Relaxed surfaces of C3Al2Be3 (P3m1)

Miller indices refer to the conventional cell with roughly a = 3.2 Å, c = 7.9 Å. A slab's termination, or an adsorbate's site, needn't be the most stable one. Unless it was free, the lattice is the bulk crystal's, which may come from another functional.

A (0001) slab (4 Al, 6 Be and 6 C atoms), relaxed in r2SCAN with the first 6 atoms held:
16
Lattice="3.2191 0 0 -1.6096 2.7878 0 0 0 28.1976" pbc="T T F"
Al 0 1.859 11.059
C 0 1.859 12.984
Al 1.61 0.929 13.351
Be 0 1.859 14.846
C 1.61 0.929 15.496
Be 0 0 16.108
Be 0 1.859 7.129
C 1.61 0.929 7.559
Be 0 0 8.198
Be 1.61 0.929 9.437
C 0 0 10.061
Be 1.61 0.929 17.327
C 0 0 17.958
Al 0 1.859 18.959
C 0 1.859 20.903
Al 1.61 0.929 21.198

A (11-20) slab (14 Al, 21 Be and 21 C atoms), relaxed in r2SCAN:
56
Lattice="5.5757 0 0 0 7.8864 0 0 0 23.5774" pbc="T T F"
C 1.884 3.039 6.727
Al 3.745 3.467 6.93
Al 1.514 1.137 6.966
Be 2.021 4.814 7.014
C 3.738 5.464 7.149
Be 3.825 7.238 7.144
C 5.527 7.86 7.136
Be 5.45 6.109 7.186
C 2.744 0.073 8.522
C 4.69 2.943 8.496
Al 0.986 3.345 8.467
Al 4.608 1.02 8.555
Be 4.646 4.809 8.645
C 0.96 5.431 8.562
Be 2.782 6.076 8.623
Be 0.934 7.28 8.588
C 1.863 2.937 10.141
C 0.001 0.026 10.215
Al 1.851 1.01 10.159
Al 3.735 3.282 10.153
Be 1.866 4.778 10.185
C 3.732 5.445 10.215
Be 0.01 6.067 10.224
Be 3.761 7.271 10.234
C 2.796 0.033 11.789
Al 4.666 1.007 11.789
C 4.654 2.93 11.789
Al 0.947 3.292 11.789
Be 4.629 4.789 11.789
C 0.944 5.438 11.789
Be 2.796 6.045 11.789
Be 0.936 7.286 11.789
Be 3.761 7.271 13.343
C 0.001 0.026 13.362
Al 1.851 1.01 13.419
C 1.863 2.937 13.436
Al 3.735 3.282 13.424
Be 1.866 4.778 13.392
C 3.732 5.445 13.362
Be 0.01 6.067 13.354
Be 4.646 4.809 14.933
Al 4.608 1.02 15.023
C 0.96 5.431 15.015
Be 2.782 6.076 14.954
Be 0.934 7.28 14.989
C 2.744 0.073 15.055
C 4.69 2.943 15.082
Al 0.986 3.345 15.11
C 3.738 5.464 16.429
Be 5.45 6.109 16.392
Be 3.825 7.238 16.433
C 5.527 7.86 16.442
Al 1.514 1.137 16.611
Al 3.745 3.467 16.647
Be 2.021 4.814 16.564
C 1.884 3.039 16.851

A (01-11) slab (8 Al, 12 Be and 12 C atoms), relaxed in r2SCAN with the first 16 atoms held:
32
Lattice="3.2191 0 0 -1.6096 8.3647 0 0 0 23.1798" pbc="T T F"
Be 0 0.052 9.641
Be 0 5.777 9.588
C 0 4.021 10.209
C 1.61 6.7 10.248
C 1.61 0.976 10.3
Al 0 2.207 10.851
Be 0 7.586 10.92
Al 1.61 4.677 10.963
Be 1.61 6.706 12.217
Be 1.61 0.981 12.269
C 1.61 4.95 12.838
C 0 1.905 12.928
C 0 7.629 12.876
Be 0 0.151 13.549
Al 1.61 3.136 13.479
Al 0 5.606 13.591
Be 1.61 4.861 7.085
Be 0 7.487 7.255
C 1.61 3.157 7.375
C 0 0.001 7.734
C 0 5.774 7.705
Al 1.61 1.302 7.883
Al 0 3.736 8.281
Be 1.61 6.66 8.325
Be 0 1.896 14.823
Be 0 7.632 14.792
C 0 0.212 15.463
C 1.61 2.827 15.551
C 0 5.915 15.652
Be 1.61 1.072 15.948
Al 0 4.006 15.907
Al 1.61 6.746 16.373

A (01-12) slab (10 Al, 15 Be and 15 C atoms), relaxed in r2SCAN with the first 15 atoms held:
40
Lattice="3.2191 0 0 0 9.6584 0 0 0 25.3152" pbc="T T F"
Be 0 8.179 10.693
C 0 4.556 10.979
Be 0 0.582 11.513
Al 1.61 5.392 11.526
C 1.61 1.65 11.895
Al 0 2.984 12.09
Be 1.61 7.686 12.18
C 0 8.753 12.564
Be 1.61 0.13 12.97
C 1.61 6.165 13.256
Be 1.61 2.191 13.789
Al 0 7.001 13.802
C 0 3.26 14.172
Al 1.61 4.593 14.367
Be 0 9.295 14.457
Be 0 7.172 7.199
C 1.61 8.206 7.46
Al 0 9.396 7.708
Be 1.61 4.55 7.775
C 0 5.638 8.079
C 1.61 2.947 8.526
Be 1.61 6.587 8.515
Al 0 3.735 9.19
Be 1.61 8.671 9.332
C 0 0.083 9.666
Al 1.61 1.456 9.745
Be 0 6.069 9.933
C 1.61 7.173 10.339
C 1.61 0.691 14.826
Be 0 1.706 15.196
C 0 7.766 15.609
Be 0 3.764 15.997
Al 1.61 8.569 16.314
C 1.61 4.851 16.408
Al 0 6.071 16.455
Be 1.61 1.254 16.665
C 0 2.356 17.04
Be 1.61 3.273 17.256
C 1.61 9.568 17.92
Al 0 0.689 18.258
